Relaxed structures from a DFT study of CH2N adsorbed on N-terminated ε-TaN(10-11)

They can include metastable forms and reference structures, such as a clean host or a free molecule. Learned potentials proposed many of the starting structures, and made any amorphous part.

A slab (CH2N49Ta48), relaxed in rev-vdW-DF2 with the first 56 atoms held:
100
Lattice="10.7408 0 0 0 10.4199 0 0 0 25" pbc="T T F"
N 3.712 1.023 6
N 9.083 3.628 6
N 3.712 6.233 6
N 9.083 8.838 6
Ta 5.541 0 6.553
Ta 0.17 2.605 6.553
Ta 5.541 5.21 6.553
Ta 0.17 7.815 6.553
Ta 2.224 0 6.961
N 7.594 0.559 6.961
Ta 7.594 2.605 6.961
N 2.224 3.164 6.961
Ta 2.224 5.21 6.961
N 7.594 5.769 6.961
Ta 7.594 7.815 6.961
N 2.224 8.374 6.961
Ta 9.648 0 7.369
Ta 4.277 2.605 7.369
Ta 9.648 5.21 7.369
Ta 4.277 7.815 7.369
N 0.735 1.023 7.922
N 6.106 3.628 7.922
N 0.735 6.233 7.922
N 6.106 8.838 7.922
N 5.292 1.023 8.447
N 10.662 3.628 8.447
N 5.292 6.233 8.447
N 10.662 8.838 8.447
Ta 7.12 0 9
Ta 1.75 2.605 9
Ta 7.12 5.21 9
Ta 1.75 7.815 9
Ta 3.803 0 9.408
N 9.174 0.559 9.408
Ta 9.174 2.605 9.408
N 3.803 3.164 9.408
Ta 3.803 5.21 9.408
N 9.174 5.769 9.408
Ta 9.174 7.815 9.408
N 3.803 8.374 9.408
Ta 0.486 0 9.816
Ta 5.857 2.605 9.816
Ta 0.486 5.21 9.816
Ta 5.857 7.815 9.816
N 2.315 1.023 10.369
N 7.685 3.628 10.369
N 2.315 6.233 10.369
N 7.685 8.838 10.369
N 6.872 1.023 10.894
N 1.501 3.628 10.894
N 6.872 6.233 10.894
N 1.501 8.838 10.894
Ta 8.7 0 11.447
Ta 3.33 2.605 11.447
Ta 8.7 5.21 11.447
Ta 3.33 7.815 11.447
N 0.01 0.551 11.849
Ta 0.006 2.595 11.834
Ta 5.398 10.397 11.842
N 5.373 3.159 11.868
Ta 5.389 5.202 11.861
N 0.013 5.763 11.858
Ta 0.022 7.805 11.853
N 5.381 8.36 11.855
Ta 7.426 2.607 12.273
Ta 2.063 5.216 12.269
Ta 7.438 7.808 12.26
Ta 2.072 10.407 12.265
N 3.928 1.016 12.813
N 9.277 3.625 12.792
N 3.897 6.243 12.795
N 9.27 8.834 12.792
N 8.416 1.009 13.33
N 8.428 6.215 13.319
N 3.03 3.624 13.352
N 3.068 8.836 13.38
Ta 10.331 0.025 13.92
Ta 10.356 5.225 13.933
Ta 4.975 7.811 13.935
Ta 4.966 2.616 13.954
Ta 6.901 10.37 14.236
N 1.58 0.55 14.279
Ta 1.49 2.571 14.319
N 7.001 3.218 14.319
Ta 6.894 5.225 14.261
N 1.634 5.82 14.321
Ta 1.492 7.83 14.268
N 7.003 8.351 14.323
Ta 9.099 2.649 14.6
Ta 3.706 5.233 14.605
Ta 9.097 7.838 14.594
Ta 3.694 0.145 14.658
N 5.503 0.952 15.113
N 0.002 3.577 15.173
N 5.388 6.164 15.157
N 10.73 8.802 15.156
N 3.241 2.104 15.49
C 3.991 3.202 15.978
H 3.344 4.03 16.427
H 4.766 2.977 16.728

A slab (CH2N49Ta48), relaxed in rev-vdW-DF2 with the first 56 atoms held:
100
Lattice="10.7408 0 0 0 10.4199 0 0 0 25" pbc="T T F"
N 3.712 1.023 6
N 9.083 3.628 6
N 3.712 6.233 6
N 9.083 8.838 6
Ta 5.541 0 6.553
Ta 0.17 2.605 6.553
Ta 5.541 5.21 6.553
Ta 0.17 7.815 6.553
Ta 2.224 0 6.961
N 7.594 0.559 6.961
Ta 7.594 2.605 6.961
N 2.224 3.164 6.961
Ta 2.224 5.21 6.961
N 7.594 5.769 6.961
Ta 7.594 7.815 6.961
N 2.224 8.374 6.961
Ta 9.648 0 7.369
Ta 4.277 2.605 7.369
Ta 9.648 5.21 7.369
Ta 4.277 7.815 7.369
N 0.735 1.023 7.922
N 6.106 3.628 7.922
N 0.735 6.233 7.922
N 6.106 8.838 7.922
N 5.292 1.023 8.447
N 10.662 3.628 8.447
N 5.292 6.233 8.447
N 10.662 8.838 8.447
Ta 7.12 0 9
Ta 1.75 2.605 9
Ta 7.12 5.21 9
Ta 1.75 7.815 9
Ta 3.803 0 9.408
N 9.174 0.559 9.408
Ta 9.174 2.605 9.408
N 3.803 3.164 9.408
Ta 3.803 5.21 9.408
N 9.174 5.769 9.408
Ta 9.174 7.815 9.408
N 3.803 8.374 9.408
Ta 0.486 0 9.816
Ta 5.857 2.605 9.816
Ta 0.486 5.21 9.816
Ta 5.857 7.815 9.816
N 2.315 1.023 10.369
N 7.685 3.628 10.369
N 2.315 6.233 10.369
N 7.685 8.838 10.369
N 6.872 1.023 10.894
N 1.501 3.628 10.894
N 6.872 6.233 10.894
N 1.501 8.838 10.894
Ta 8.7 0 11.447
Ta 3.33 2.605 11.447
Ta 8.7 5.21 11.447
Ta 3.33 7.815 11.447
Ta 0.015 2.6 11.846
Ta 0.014 7.81 11.843
N 5.379 8.371 11.843
N 0.017 0.561 11.851
N 5.381 3.145 11.862
Ta 5.396 5.187 11.851
N 0.011 5.772 11.863
Ta 5.379 10.417 11.853
Ta 2.078 0.008 12.27
Ta 7.433 2.597 12.264
Ta 2.065 5.212 12.271
Ta 7.438 7.814 12.275
N 3.884 1.033 12.797
N 9.267 3.63 12.795
N 3.911 6.217 12.784
N 9.283 8.838 12.799
N 8.409 1 13.337
N 3.052 3.602 13.331
N 3.042 8.776 13.32
N 8.414 6.204 13.35
Ta 10.362 0.016 13.936
Ta 4.969 2.564 13.935
Ta 10.36 5.25 13.942
Ta 5.003 7.773 13.887
Ta 6.839 0.001 14.268
N 1.606 0.629 14.284
Ta 1.476 2.629 14.255
N 6.989 3.17 14.321
Ta 6.865 5.184 14.269
N 7.007 8.407 14.333
N 1.669 5.762 14.352
Ta 1.612 7.831 14.533
Ta 9.085 2.645 14.59
Ta 3.704 5.223 14.595
Ta 9.125 7.865 14.602
Ta 3.599 10.307 14.719
N 5.335 0.909 15.155
N 10.724 3.586 15.163
N 5.37 6.181 15.153
N 10.728 8.835 15.197
N 3.096 8.95 15.971
C 2.594 7.793 16.574
H 3.352 7.058 16.9
H 1.842 7.968 17.361

A slab (CH2N49Ta48), relaxed in rev-vdW-DF2 with the first 56 atoms held:
100
Lattice="10.7408 0 0 0 10.4199 0 0 0 25" pbc="T T F"
N 3.712 1.023 6
N 9.083 3.628 6
N 3.712 6.233 6
N 9.083 8.838 6
Ta 5.541 0 6.553
Ta 0.17 2.605 6.553
Ta 5.541 5.21 6.553
Ta 0.17 7.815 6.553
Ta 2.224 0 6.961
N 7.594 0.559 6.961
Ta 7.594 2.605 6.961
N 2.224 3.164 6.961
Ta 2.224 5.21 6.961
N 7.594 5.769 6.961
Ta 7.594 7.815 6.961
N 2.224 8.374 6.961
Ta 9.648 0 7.369
Ta 4.277 2.605 7.369
Ta 9.648 5.21 7.369
Ta 4.277 7.815 7.369
N 0.735 1.023 7.922
N 6.106 3.628 7.922
N 0.735 6.233 7.922
N 6.106 8.838 7.922
N 5.292 1.023 8.447
N 10.662 3.628 8.447
N 5.292 6.233 8.447
N 10.662 8.838 8.447
Ta 7.12 0 9
Ta 1.75 2.605 9
Ta 7.12 5.21 9
Ta 1.75 7.815 9
Ta 3.803 0 9.408
N 9.174 0.559 9.408
Ta 9.174 2.605 9.408
N 3.803 3.164 9.408
Ta 3.803 5.21 9.408
N 9.174 5.769 9.408
Ta 9.174 7.815 9.408
N 3.803 8.374 9.408
Ta 0.486 0 9.816
Ta 5.857 2.605 9.816
Ta 0.486 5.21 9.816
Ta 5.857 7.815 9.816
N 2.315 1.023 10.369
N 7.685 3.628 10.369
N 2.315 6.233 10.369
N 7.685 8.838 10.369
N 6.872 1.023 10.894
N 1.501 3.628 10.894
N 6.872 6.233 10.894
N 1.501 8.838 10.894
Ta 8.7 0 11.447
Ta 3.33 2.605 11.447
Ta 8.7 5.21 11.447
Ta 3.33 7.815 11.447
Ta 0.017 2.598 11.847
N 0.014 0.556 11.857
N 5.382 3.151 11.861
Ta 5.393 5.195 11.857
N 0.013 5.77 11.863
Ta 0.015 7.809 11.856
N 5.377 8.363 11.873
Ta 5.381 10.411 11.856
Ta 2.078 0.016 12.254
Ta 7.437 2.6 12.262
Ta 2.071 5.211 12.277
Ta 7.425 7.811 12.28
N 3.889 1.041 12.791
N 9.273 3.629 12.796
N 3.915 6.228 12.814
N 9.276 8.838 12.807
N 8.417 1.002 13.331
N 3.047 3.598 13.33
N 8.416 6.206 13.345
N 3.048 8.83 13.252
Ta 10.36 0.013 13.942
Ta 4.981 2.577 13.925
Ta 10.356 5.252 13.939
Ta 4.931 7.792 13.956
N 1.628 0.608 14.308
Ta 1.471 2.616 14.261
N 7.001 3.176 14.315
Ta 6.866 5.188 14.264
N 6.97 8.395 14.333
Ta 6.859 10.415 14.259
N 1.67 5.808 14.358
Ta 1.588 7.837 14.376
Ta 9.095 2.634 14.589
Ta 3.738 5.164 14.609
Ta 9.124 7.847 14.604
Ta 3.617 10.347 14.711
N 5.361 0.912 15.136
N 10.734 3.591 15.157
N 5.365 6.136 15.168
N 0.021 8.802 15.175
N 3.337 8.475 15.583
C 3.378 9.306 16.725
H 4.286 9.274 17.343
H 2.444 9.402 17.291

A slab (CH2N49Ta48), relaxed in rev-vdW-DF2 with the first 56 atoms held:
100
Lattice="10.7408 0 0 0 10.4199 0 0 0 25" pbc="T T F"
N 3.712 1.023 6
N 9.083 3.628 6
N 3.712 6.233 6
N 9.083 8.838 6
Ta 5.541 0 6.553
Ta 0.17 2.605 6.553
Ta 5.541 5.21 6.553
Ta 0.17 7.815 6.553
Ta 2.224 0 6.961
N 7.594 0.559 6.961
Ta 7.594 2.605 6.961
N 2.224 3.164 6.961
Ta 2.224 5.21 6.961
N 7.594 5.769 6.961
Ta 7.594 7.815 6.961
N 2.224 8.374 6.961
Ta 9.648 0 7.369
Ta 4.277 2.605 7.369
Ta 9.648 5.21 7.369
Ta 4.277 7.815 7.369
N 0.735 1.023 7.922
N 6.106 3.628 7.922
N 0.735 6.233 7.922
N 6.106 8.838 7.922
N 5.292 1.023 8.447
N 10.662 3.628 8.447
N 5.292 6.233 8.447
N 10.662 8.838 8.447
Ta 7.12 0 9
Ta 1.75 2.605 9
Ta 7.12 5.21 9
Ta 1.75 7.815 9
Ta 3.803 0 9.408
N 9.174 0.559 9.408
Ta 9.174 2.605 9.408
N 3.803 3.164 9.408
Ta 3.803 5.21 9.408
N 9.174 5.769 9.408
Ta 9.174 7.815 9.408
N 3.803 8.374 9.408
Ta 0.486 0 9.816
Ta 5.857 2.605 9.816
Ta 0.486 5.21 9.816
Ta 5.857 7.815 9.816
N 2.315 1.023 10.369
N 7.685 3.628 10.369
N 2.315 6.233 10.369
N 7.685 8.838 10.369
N 6.872 1.023 10.894
N 1.501 3.628 10.894
N 6.872 6.233 10.894
N 1.501 8.838 10.894
Ta 8.7 0 11.447
Ta 3.33 2.605 11.447
Ta 8.7 5.21 11.447
Ta 3.33 7.815 11.447
Ta 0.02 2.589 11.848
Ta 5.39 10.405 11.85
N 0.011 0.548 11.851
N 5.378 3.154 11.857
Ta 5.388 5.196 11.854
N 0.001 5.764 11.859
Ta 0.022 7.799 11.853
N 5.384 8.366 11.859
Ta 2.066 0.003 12.262
Ta 7.434 2.602 12.265
Ta 2.053 5.205 12.272
Ta 7.441 7.815 12.274
N 3.905 1.019 12.793
N 9.278 3.621 12.803
N 3.899 6.233 12.798
N 9.269 8.833 12.786
N 8.412 1 13.319
N 3.045 3.608 13.338
N 3.04 8.821 13.325
N 8.401 6.203 13.383
Ta 4.973 2.62 13.936
Ta 4.972 7.838 13.932
Ta 10.339 10.413 13.922
Ta 10.329 5.174 13.955
Ta 6.87 0.009 14.275
N 1.635 0.58 14.313
Ta 1.502 2.581 14.265
N 7.001 3.186 14.325
Ta 6.835 5.191 14.259
N 1.622 5.794 14.331
Ta 1.517 7.818 14.266
N 6.985 8.418 14.327
Ta 3.726 0.031 14.597
Ta 9.099 2.586 14.595
Ta 3.72 5.252 14.6
Ta 9.037 7.879 14.642
N 0.031 8.804 15.13
N 5.368 0.978 15.161
N 0.006 3.51 15.177
N 5.364 6.195 15.162
N 9.776 6.23 15.753
C 10.213 6.068 16.955
H 0.043 5.168 17.228
H 10.007 6.804 17.745

A slab (CH2N49Ta48), relaxed in rev-vdW-DF2 with the first 56 atoms held:
100
Lattice="10.7408 0 0 0 10.4199 0 0 0 25" pbc="T T F"
N 3.712 1.023 6
N 9.083 3.628 6
N 3.712 6.233 6
N 9.083 8.838 6
Ta 5.541 0 6.553
Ta 0.17 2.605 6.553
Ta 5.541 5.21 6.553
Ta 0.17 7.815 6.553
Ta 2.224 0 6.961
N 7.594 0.559 6.961
Ta 7.594 2.605 6.961
N 2.224 3.164 6.961
Ta 2.224 5.21 6.961
N 7.594 5.769 6.961
Ta 7.594 7.815 6.961
N 2.224 8.374 6.961
Ta 9.648 0 7.369
Ta 4.277 2.605 7.369
Ta 9.648 5.21 7.369
Ta 4.277 7.815 7.369
N 0.735 1.023 7.922
N 6.106 3.628 7.922
N 0.735 6.233 7.922
N 6.106 8.838 7.922
N 5.292 1.023 8.447
N 10.662 3.628 8.447
N 5.292 6.233 8.447
N 10.662 8.838 8.447
Ta 7.12 0 9
Ta 1.75 2.605 9
Ta 7.12 5.21 9
Ta 1.75 7.815 9
Ta 3.803 0 9.408
N 9.174 0.559 9.408
Ta 9.174 2.605 9.408
N 3.803 3.164 9.408
Ta 3.803 5.21 9.408
N 9.174 5.769 9.408
Ta 9.174 7.815 9.408
N 3.803 8.374 9.408
Ta 0.486 0 9.816
Ta 5.857 2.605 9.816
Ta 0.486 5.21 9.816
Ta 5.857 7.815 9.816
N 2.315 1.023 10.369
N 7.685 3.628 10.369
N 2.315 6.233 10.369
N 7.685 8.838 10.369
N 6.872 1.023 10.894
N 1.501 3.628 10.894
N 6.872 6.233 10.894
N 1.501 8.838 10.894
Ta 8.7 0 11.447
Ta 3.33 2.605 11.447
Ta 8.7 5.21 11.447
Ta 3.33 7.815 11.447
Ta 5.387 5.203 11.847
N 0.007 0.548 11.873
Ta 0.011 2.596 11.856
N 5.384 3.161 11.857
N 0.012 5.756 11.861
Ta 0.023 7.8 11.857
N 5.383 8.375 11.863
Ta 5.385 10.414 11.856
Ta 7.449 2.621 12.254
Ta 2.067 5.205 12.262
Ta 7.441 7.816 12.277
Ta 2.054 10.416 12.28
N 3.905 1.023 12.807
N 9.259 3.646 12.791
N 3.903 6.234 12.796
N 9.286 8.832 12.814
N 8.418 1.015 13.252
N 3.047 3.607 13.331
N 8.417 6.202 13.33
N 3.045 8.811 13.345
Ta 4.99 2.618 13.942
Ta 10.352 5.181 13.925
Ta 4.986 7.857 13.938
Ta 10.302 10.396 13.956
N 1.6 0.58 14.334
Ta 1.489 2.599 14.259
N 6.999 3.213 14.309
Ta 6.842 5.221 14.261
N 1.631 5.781 14.315
Ta 1.496 7.793 14.264
Ta 6.959 0.023 14.377
N 7.041 8.412 14.358
Ta 3.755 0.032 14.604
Ta 3.725 5.239 14.589
Ta 9.109 7.768 14.609
Ta 8.988 2.531 14.711
N 10.732 3.517 15.136
N 5.392 0.988 15.175
N 5.364 6.196 15.157
N 10.736 8.741 15.168
N 8.709 0.66 15.583
C 8.752 1.489 16.725
H 9.66 1.46 17.342
H 7.817 1.584 17.292
